Relaxed surfaces of SiAsZr2Se2 (P-4m2)

Miller indices refer to the conventional cell with roughly a = 3.7 Å, c = 8.2 Å. A slab's termination, or an adsorbate's site, needn't be the most stable one. Unless it was free, the lattice is the bulk crystal's, which may come from another functional.

A (001) slab (2 As, 4 Se, 2 Si and 4 Zr atoms), relaxed in r2SCAN:
12
Lattice="3.7083 0 0 0 3.7083 0 0 0 29.6229" pbc="T T F"
Se 0 1.854 7.402
Zr 1.854 0 8.53
Si 0 0 10.611
As 1.854 1.854 10.612
Zr 0 1.854 12.723
Se 1.854 0 13.75
Se 0 1.854 15.873
Zr 1.854 0 16.9
Si 0 0 19.012
As 1.854 1.854 19.011
Zr 0 1.854 21.093
Se 1.854 0 22.221
